Relaxed structures from a DFT study of interstitial H in amorphous In-Zn oxide (In:Zn = 1:1)

They can include metastable forms and reference structures, such as a clean host or a free molecule. Learned potentials proposed many of the starting structures, and made any amorphous part.

A periodic cell (HIn36O90Zn36, charge -1), relaxed in r2SCAN:
163
Lattice="12.6765 0 0 0 12.6765 0 0 0 12.6765" pbc="T T T"
O 12.628 1.495 0.082
O 11.871 4.949 0.079
Zn 12.541 10.939 0.111
O 11.54 9.191 0.171
Zn 1.809 1.747 0.478
O 8.666 5.032 0.589
Zn 7.043 10.288 0.796
In 1.104 5.274 0.865
O 0.906 7.448 0.873
O 5.673 6.609 0.994
In 4.358 4.966 1.151
Zn 10.427 5.014 1.443
Zn 7.649 6.448 1.394
O 3.496 9.805 1.411
O 9.665 0.364 1.628
Zn 11.626 0.982 1.664
Zn 2.442 8.201 1.715
O 8.889 9.692 1.748
O 2.318 0.392 1.809
O 4.915 1.181 1.833
O 10.946 3.074 1.814
O 1.749 3.255 1.819
Zn 11.945 8.072 1.787
O 12.258 11.718 1.846
In 4.018 11.871 1.786
O 7.518 2.385 1.935
O 6.156 11.317 2.116
O 10.476 6.816 2.221
Zn 6.772 0.591 2.361
O 3.358 6.542 2.467
In 10.327 11.129 2.473
Zn 9.399 2.201 2.607
Zn 3.34 2.344 2.714
Zn 5.24 7.375 2.692
O 0.418 5.535 2.784
O 4.638 3.92 2.938
Zn 1.037 12.49 3.036
O 7.469 7.023 3.23
In 0.086 3.439 3.264
In 9.26 8.285 3.334
O 11.254 9.286 3.264
Zn 6.702 3.288 3.511
O 12.423 1.355 3.555
O 1.712 8.557 3.557
Zn 11.404 6.164 3.901
O 5.067 8.783 3.902
Zn 3.258 9.649 3.896
O 3.947 11.509 4.039
In 1.907 6.37 4.102
In 6.397 10.495 4.079
H 5.704 2.163 4.25
O 11.087 4.293 4.214
Zn 0.195 9.584 4.318
O 6.841 12.606 4.304
O 8.587 2.609 4.351
O 10.221 12 4.376
O 3.034 1.62 4.495
O 0.833 11.449 4.65
O 8.281 9.698 4.653
In 4.856 0.682 4.804
Zn 4.562 4.655 4.767
O 1.34 4.235 4.942
O 6.506 4.62 4.953
O 9.825 7.037 5.005
In 7.906 6.155 5.16
O 0.082 6.78 5.206
In 11.839 0.334 5.337
O 3.729 6.297 5.445
In 8.067 1.049 5.633
In 10.052 3.511 5.732
In 9.556 10.831 5.947
In 2.085 2.689 6.037
In 4.772 8.204 5.986
O 2.989 9.428 5.974
In 2.488 11.565 6.005
O 5.957 10.062 6.113
Zn 11.149 7.792 6.249
O 12.546 9.167 6.216
O 0.95 0.953 6.306
O 10.167 1.516 6.301
Zn 0.281 5.228 6.37
O 6.758 7.381 6.41
O 3.927 3.568 6.63
O 6.502 2.022 6.688
O 8.686 4.791 6.688
Zn 1.572 8.278 6.752
Zn 7.678 9.052 6.784
O 4.39 12.613 6.751
Zn 6.898 3.929 6.901
O 8.117 12.083 6.981
O 11.061 11.871 7.07
O 11.47 4.276 7.156
O 9.605 9.117 7.16
O 1.665 6.217 7.435
Zn 12.264 10.47 7.534
In 3.674 5.502 7.623
In 6.087 11.408 7.646
In 4.782 1.947 7.833
O 1.368 11.391 7.792
O 4.478 7.524 8.014
O 1.371 3.033 8.117
O 5.847 5.028 8.135
Zn 9.958 5.504 8.087
O 11.407 6.995 8.081
In 9.846 0.581 8.246
In 1.038 0.752 8.372
In 6.535 7.088 8.56
O 8.508 2.104 8.744
O 1.702 8.635 8.736
O 6.753 9.501 8.655
Zn 0.554 7.027 8.848
O 3.098 1.308 8.905
In 12.133 3.406 8.932
O 8.598 6.768 8.951
In 10.146 8.296 9.134
O 11.735 1.293 9.155
Zn 3.598 8.627 9.301
O 11.816 9.933 9.377
O 6 12.246 9.537
O 3.516 4.897 9.734
Zn 7.13 1.228 9.836
O 5.466 2.395 9.765
O 10.592 4.59 9.794
In 1.264 10.426 9.772
O 3.471 10.546 9.943
O 9.005 12.319 9.944
In 2.423 3.15 10.14
Zn 9.286 3.168 10.085
Zn 10.471 11.027 10.231
In 5.679 4.426 10.267
O 1.295 12.525 10.32
O 9.144 9.558 10.405
In 7.256 10.622 10.431
In 3.532 12.63 10.41
O 6.266 6.474 10.568
O 7.782 4.23 10.747
O 0.727 6.695 10.739
O 0.461 3.39 10.759
Zn 12.339 0.703 11.029
Zn 11.652 5.771 11.033
Zn 2.718 6.32 10.986
In 8.46 6.19 11.091
O 10.345 7.21 11.1
O 3.752 7.939 11.184
O 3.133 1.875 11.688
O 11.168 11.984 11.748
O 9.752 2.353 11.849
O 1.357 10.003 11.849
O 7.15 1.297 11.888
Zn 0.39 8.272 11.853
O 5.913 9.648 11.945
Zn 5.769 7.695 11.976
In 3.738 9.936 11.999
In 9.207 0.288 12.147
O 8.236 11.127 12.257
O 4.319 12.108 12.274
In 5.111 1.611 12.443
Zn 11.547 3.067 12.393
O 2.813 5.065 12.449
In 9.538 8.965 12.41
O 5.558 3.734 12.466
O 7.924 7.674 12.544
In 7.775 3.239 12.666

A periodic cell (HIn36O90Zn36, charge -1), relaxed in HSE06:
163
Lattice="12.6765 0 0 0 12.6765 0 0 0 12.6765" pbc="T T T"
O 12.618 1.506 0.074
O 11.873 4.944 0.085
Zn 12.531 10.927 0.103
O 11.533 9.173 0.159
Zn 1.798 1.752 0.486
O 8.648 5.003 0.626
Zn 7.049 10.313 0.783
In 1.094 5.272 0.879
O 0.909 7.443 0.883
O 5.671 6.614 1.001
In 4.367 4.975 1.155
Zn 10.418 5.02 1.447
Zn 7.645 6.444 1.395
O 3.496 9.809 1.375
O 9.684 0.349 1.619
Zn 11.638 0.961 1.662
Zn 2.446 8.203 1.724
O 8.92 9.689 1.726
O 2.319 0.378 1.798
O 4.903 1.172 1.813
O 10.943 3.08 1.837
O 1.737 3.251 1.827
Zn 11.94 8.068 1.782
O 12.27 11.701 1.847
In 4.014 11.864 1.773
O 7.514 2.372 1.937
O 6.154 11.305 2.126
O 10.482 6.813 2.24
Zn 6.744 0.592 2.372
O 3.369 6.55 2.488
In 10.345 11.119 2.467
Zn 9.393 2.179 2.603
Zn 3.339 2.353 2.721
Zn 5.239 7.375 2.706
O 0.43 5.527 2.795
O 4.636 3.928 2.93
Zn 1.044 12.496 3.045
O 7.493 7.031 3.234
In 0.085 3.436 3.272
In 9.27 8.295 3.333
O 11.262 9.282 3.26
Zn 6.713 3.281 3.522
O 12.423 1.355 3.555
O 1.727 8.56 3.565
Zn 11.405 6.157 3.922
O 5.081 8.787 3.917
Zn 3.272 9.648 3.913
O 3.946 11.51 4.021
In 1.91 6.372 4.098
In 6.403 10.5 4.085
O 11.107 4.285 4.244
H 5.681 2.155 4.262
Zn 0.203 9.595 4.317
O 6.821 12.611 4.316
O 8.586 2.602 4.357
O 10.267 11.969 4.368
O 3.035 1.627 4.501
O 8.289 9.719 4.634
O 0.87 11.451 4.663
In 4.831 0.662 4.798
Zn 4.568 4.659 4.766
O 1.348 4.224 4.942
O 6.514 4.638 4.944
O 9.822 7.053 5.006
In 7.912 6.168 5.159
O 0.103 6.78 5.21
In 11.835 0.342 5.335
O 3.729 6.298 5.45
In 8.032 1.071 5.646
In 10.055 3.505 5.739
In 9.548 10.852 5.938
In 2.083 2.686 6.035
In 4.784 8.201 5.99
O 3.006 9.423 5.986
In 2.496 11.534 6.027
O 5.963 10.064 6.114
O 12.551 9.173 6.212
O 0.914 0.982 6.308
O 10.147 1.514 6.29
Zn 11.151 7.807 6.253
Zn 0.292 5.221 6.365
O 6.765 7.383 6.41
O 6.496 2.04 6.711
O 3.913 3.563 6.654
O 8.695 4.794 6.67
Zn 1.57 8.273 6.742
O 4.384 12.604 6.742
Zn 7.684 9.052 6.793
Zn 6.892 3.95 6.894
O 8.111 12.09 6.953
O 11.052 11.884 7.06
O 11.477 4.27 7.161
O 9.607 9.147 7.158
O 1.671 6.209 7.451
Zn 12.249 10.479 7.526
In 3.672 5.502 7.628
In 6.106 11.405 7.636
In 4.769 1.94 7.832
O 1.361 11.404 7.79
O 4.481 7.526 8.007
O 1.38 3.016 8.111
O 5.839 5.042 8.135
Zn 9.966 5.5 8.088
O 11.393 7.01 8.085
In 9.854 0.593 8.241
In 1.031 0.758 8.36
In 6.529 7.087 8.556
O 1.699 8.646 8.724
O 6.766 9.489 8.653
O 8.525 2.102 8.761
Zn 0.549 7.041 8.846
O 3.098 1.289 8.914
In 12.149 3.406 8.928
O 8.588 6.773 8.943
O 11.739 1.307 9.141
In 10.128 8.299 9.129
Zn 3.587 8.631 9.294
O 11.817 9.93 9.367
O 6.07 12.223 9.508
O 5.466 2.409 9.739
O 3.52 4.885 9.741
Zn 7.125 1.231 9.828
O 10.604 4.572 9.787
In 1.253 10.421 9.761
O 3.453 10.564 9.949
O 9.052 12.321 9.931
In 2.43 3.141 10.116
Zn 9.284 3.17 10.108
Zn 10.482 11.019 10.242
In 5.684 4.423 10.258
O 1.263 12.523 10.304
O 9.152 9.55 10.423
In 7.267 10.616 10.419
In 3.439 12.637 10.454
O 6.264 6.47 10.555
O 0.489 3.4 10.732
O 0.722 6.696 10.732
O 7.779 4.241 10.765
Zn 12.319 0.718 11.021
Zn 11.652 5.76 11.034
Zn 2.713 6.311 10.996
In 8.446 6.194 11.071
O 10.326 7.189 11.087
O 3.749 7.942 11.171
O 3.13 1.879 11.683
O 1.347 10.004 11.826
O 11.169 11.99 11.754
O 7.132 1.315 11.884
O 9.732 2.344 11.868
Zn 0.409 8.268 11.862
O 5.923 9.642 11.932
Zn 5.771 7.688 11.971
In 3.759 9.934 11.979
In 9.21 0.285 12.139
O 8.214 11.157 12.232
O 4.309 12.111 12.262
In 5.104 1.613 12.437
Zn 11.51 3.063 12.447
In 9.545 8.929 12.406
O 5.544 3.732 12.461
O 2.811 5.1 12.492
O 7.933 7.653 12.536
In 7.755 3.237 12.674

A periodic cell (HIn36O90Zn36, charge -1), relaxed in r2SCAN:
163
Lattice="12.6765 0 0 0 12.6765 0 0 0 12.6765" pbc="T T T"
O 12.628 1.508 0.082
O 11.913 4.952 0.108
Zn 12.549 10.902 0.117
O 11.622 9.125 0.161
Zn 1.793 1.766 0.534
O 8.723 4.997 0.559
In 1.148 5.269 0.931
O 1.011 7.439 0.944
Zn 7.003 10.194 0.851
O 5.699 6.621 0.983
In 4.41 5.002 1.105
Zn 7.709 6.418 1.337
Zn 10.467 5.016 1.451
O 3.513 9.805 1.471
O 9.68 0.386 1.661
Zn 11.634 0.997 1.667
O 9.093 9.692 1.69
O 4.9 1.279 1.807
O 10.963 3.062 1.824
Zn 2.594 8.105 1.823
Zn 12.012 8.066 1.82
O 12.29 11.731 1.831
In 4.039 11.918 1.819
O 2.331 0.42 1.87
O 7.548 2.436 1.929
O 1.772 3.262 1.883
H 6.634 9.043 1.962
O 6.172 11.486 2.102
O 10.499 6.827 2.209
Zn 6.768 0.671 2.278
Zn 5.715 7.767 2.531
In 10.387 11.135 2.484
Zn 9.412 2.214 2.631
O 3.333 6.342 2.567
Zn 3.404 2.388 2.676
O 0.365 5.513 2.818
O 4.853 3.905 2.851
Zn 1.037 12.442 3.036
O 7.572 6.951 3.206
In 0.067 3.431 3.303
In 9.29 8.312 3.305
O 11.315 9.272 3.299
Zn 6.785 3.455 3.418
O 12.456 1.346 3.575
O 1.749 8.513 3.616
Zn 11.353 6.149 3.914
Zn 3.248 9.684 3.932
O 5.022 8.785 3.968
In 6.355 10.548 4.015
O 3.961 11.547 4.079
O 11.022 4.274 4.208
In 1.833 6.35 4.157
O 6.762 0.119 4.288
Zn 4.615 5.199 4.255
O 8.515 2.654 4.354
Zn 0.228 9.548 4.36
O 10.257 12.027 4.37
O 3.337 1.873 4.535
O 8.273 9.771 4.562
O 0.837 11.424 4.66
O 6.435 4.705 4.878
In 4.893 0.691 4.971
O 1.29 4.205 5.001
O 9.818 7.08 5.015
In 7.926 6.171 5.178
O 0.018 6.745 5.235
In 11.888 0.332 5.348
O 3.699 6.319 5.485
In 8.068 1.09 5.662
In 10.01 3.53 5.754
In 9.549 10.852 5.906
In 4.765 8.24 6.012
O 2.987 9.465 6.032
In 2.155 2.716 6.086
O 6.004 10.104 6.083
In 2.45 11.566 6.077
O 1.11 0.893 6.27
O 10.177 1.53 6.284
Zn 11.163 7.791 6.261
O 12.579 9.147 6.257
O 6.272 2.01 6.425
Zn 0.253 5.217 6.426
O 6.753 7.402 6.397
O 8.594 4.763 6.684
Zn 6.695 3.958 6.76
Zn 1.601 8.282 6.812
Zn 7.685 9.065 6.763
O 4.351 12.565 6.862
O 3.851 3.475 6.988
O 8.119 12.108 6.962
O 9.602 9.158 7.144
O 11.069 11.886 7.052
O 11.401 4.302 7.183
O 1.656 6.214 7.453
Zn 12.22 10.453 7.549
In 3.68 5.49 7.623
In 6.084 11.361 7.681
O 1.306 11.386 7.842
In 4.772 1.851 7.958
O 4.462 7.542 8.026
O 1.259 2.974 8.13
O 5.843 5.048 8.121
Zn 9.916 5.51 8.088
O 11.394 7.002 8.095
In 9.83 0.558 8.236
In 0.998 0.753 8.383
In 6.526 7.11 8.555
O 8.444 2.074 8.665
O 6.761 9.467 8.652
O 1.693 8.617 8.782
O 8.595 6.793 8.92
Zn 0.535 7.015 8.874
O 3.035 1.291 9.002
In 12.059 3.399 8.954
In 10.139 8.318 9.137
O 11.688 1.28 9.166
Zn 3.592 8.629 9.346
O 11.777 9.938 9.391
O 6.059 12.217 9.537
O 5.503 2.348 9.832
O 10.528 4.588 9.816
O 3.511 4.884 9.754
In 1.227 10.399 9.797
Zn 7.175 1.157 9.878
Zn 9.241 3.12 10.033
O 3.434 10.559 9.978
O 9.009 12.349 9.971
In 2.37 3.163 10.137
In 5.675 4.421 10.242
Zn 10.445 11.035 10.264
O 9.135 9.562 10.446
O 1.188 12.499 10.353
O 6.271 6.466 10.549
In 7.221 10.586 10.476
In 3.35 12.624 10.536
O 7.779 4.216 10.707
O 0.413 3.437 10.762
O 0.742 6.674 10.759
In 8.483 6.165 11.041
Zn 2.725 6.293 10.999
Zn 12.252 0.69 11.057
Zn 11.67 5.751 11.054
O 10.364 7.194 11.071
O 3.733 7.92 11.212
O 3.083 1.9 11.722
O 9.759 2.325 11.808
O 11.131 11.95 11.81
O 7.155 1.294 11.924
Zn 0.494 8.231 11.909
O 5.865 9.633 11.887
O 1.389 10.001 11.876
Zn 5.792 7.692 11.959
In 3.722 9.92 12.042
In 9.174 0.257 12.205
O 8.125 11.144 12.306
O 4.29 12.122 12.314
In 5.096 1.641 12.391
Zn 11.542 3.081 12.376
O 5.581 3.752 12.422
In 9.608 8.899 12.415
O 2.818 5.035 12.462
O 7.962 7.635 12.498
In 7.793 3.238 12.628

A periodic cell (HIn36O90Zn36, charge -1), relaxed in HSE06:
163
Lattice="12.6765 0 0 0 12.6765 0 0 0 12.6765" pbc="T T T"
O 12.623 1.513 0.071
O 11.913 4.941 0.113
O 11.624 9.098 0.144
Zn 12.533 10.885 0.106
Zn 1.788 1.767 0.539
O 8.697 4.962 0.62
Zn 6.971 10.227 0.83
In 1.137 5.259 0.944
O 5.69 6.643 0.989
O 1.023 7.427 0.957
In 4.423 5.018 1.109
Zn 7.702 6.416 1.335
O 3.519 9.798 1.446
Zn 10.459 5.012 1.458
O 9.692 0.37 1.654
Zn 11.639 0.983 1.662
O 9.14 9.685 1.667
O 4.881 1.272 1.78
O 10.963 3.054 1.843
Zn 2.6 8.097 1.841
Zn 12.013 8.058 1.813
O 12.295 11.719 1.825
In 4.022 11.911 1.808
O 2.327 0.409 1.865
O 7.537 2.419 1.932
O 1.765 3.255 1.889
H 6.723 9.065 1.986
O 6.138 11.478 2.127
O 10.51 6.818 2.224
Zn 6.729 0.672 2.289
Zn 5.761 7.814 2.524
In 10.404 11.126 2.481
Zn 9.4 2.192 2.626
O 3.357 6.334 2.614
Zn 3.412 2.398 2.685
O 4.863 3.914 2.831
O 0.379 5.499 2.828
Zn 1.032 12.44 3.037
O 7.596 6.969 3.208
In 0.066 3.425 3.312
In 9.309 8.321 3.297
O 11.329 9.263 3.293
Zn 6.787 3.465 3.418
O 12.457 1.345 3.584
O 1.768 8.51 3.632
Zn 11.354 6.14 3.931
O 5.041 8.801 3.976
Zn 3.263 9.685 3.954
In 6.385 10.544 4.02
O 3.912 11.563 4.085
O 11.036 4.264 4.228
Zn 4.617 5.243 4.22
In 1.832 6.349 4.161
O 6.74 0.126 4.303
O 8.507 2.652 4.36
Zn 0.234 9.547 4.363
O 10.3 11.995 4.364
O 3.369 1.895 4.548
O 8.299 9.797 4.535
O 0.844 11.422 4.667
O 6.439 4.743 4.859
In 4.869 0.656 4.977
O 1.293 4.187 5.005
O 9.817 7.097 5.015
In 7.933 6.193 5.176
O 0.032 6.738 5.238
In 11.893 0.326 5.345
O 3.697 6.33 5.499
In 8.036 1.115 5.674
In 10.011 3.525 5.757
In 9.54 10.872 5.9
In 4.776 8.242 6.012
O 3.007 9.471 6.046
In 2.158 2.706 6.081
O 6.022 10.112 6.081
In 2.438 11.556 6.084
O 1.118 0.887 6.265
O 10.157 1.528 6.271
Zn 11.171 7.795 6.263
O 12.585 9.147 6.26
O 6.26 2.026 6.438
Zn 0.262 5.205 6.423
O 6.761 7.413 6.399
Zn 6.686 3.981 6.737
O 8.601 4.773 6.659
Zn 1.61 8.288 6.813
Zn 7.69 9.068 6.805
O 8.114 12.121 6.937
O 4.352 12.561 6.869
O 3.823 3.474 7.017
O 11.063 11.899 7.042
O 11.404 4.292 7.185
O 9.604 9.192 7.151
O 1.657 6.206 7.468
Zn 12.202 10.457 7.546
In 3.674 5.493 7.624
In 6.099 11.364 7.673
O 1.297 11.389 7.839
In 4.757 1.854 7.954
O 4.467 7.546 8.019
O 1.255 2.946 8.117
O 5.832 5.052 8.117
Zn 9.922 5.507 8.09
O 11.379 7.014 8.101
In 9.835 0.569 8.229
In 0.997 0.75 8.373
In 6.515 7.096 8.544
O 8.463 2.072 8.682
O 6.764 9.468 8.654
O 1.691 8.624 8.779
In 12.069 3.391 8.948
O 8.584 6.802 8.91
Zn 0.529 7.026 8.872
O 3.035 1.276 9.011
O 11.694 1.285 9.15
In 10.126 8.322 9.139
Zn 3.586 8.634 9.341
O 11.774 9.931 9.386
O 6.107 12.198 9.518
O 5.507 2.358 9.804
O 10.54 4.569 9.804
O 3.513 4.868 9.761
In 1.22 10.397 9.786
Zn 7.173 1.158 9.874
O 3.418 10.572 9.984
O 9.044 12.35 9.957
In 2.373 3.148 10.107
Zn 9.239 3.123 10.059
In 5.677 4.414 10.233
Zn 10.447 11.025 10.274
O 1.169 12.494 10.338
O 6.264 6.46 10.532
O 9.138 9.551 10.471
In 7.225 10.579 10.472
In 3.297 12.626 10.561
O 0.437 3.447 10.734
O 7.779 4.232 10.73
O 0.736 6.671 10.754
Zn 12.241 0.693 11.049
In 8.463 6.176 11.015
Zn 2.718 6.278 11.004
Zn 11.67 5.736 11.054
O 10.344 7.168 11.059
O 3.724 7.922 11.201
O 3.082 1.905 11.713
O 9.74 2.315 11.828
O 11.127 11.953 11.812
O 7.134 1.314 11.919
Zn 5.778 7.684 11.946
Zn 0.521 8.222 11.919
O 5.86 9.628 11.872
O 1.383 10 11.855
In 3.722 9.918 12.027
In 9.172 0.255 12.2
O 8.085 11.184 12.29
O 4.267 12.118 12.306
In 5.086 1.651 12.384
Zn 11.515 3.072 12.417
O 5.569 3.757 12.413
In 9.619 8.856 12.417
O 2.821 5.077 12.508
O 7.969 7.612 12.486
In 7.773 3.236 12.639
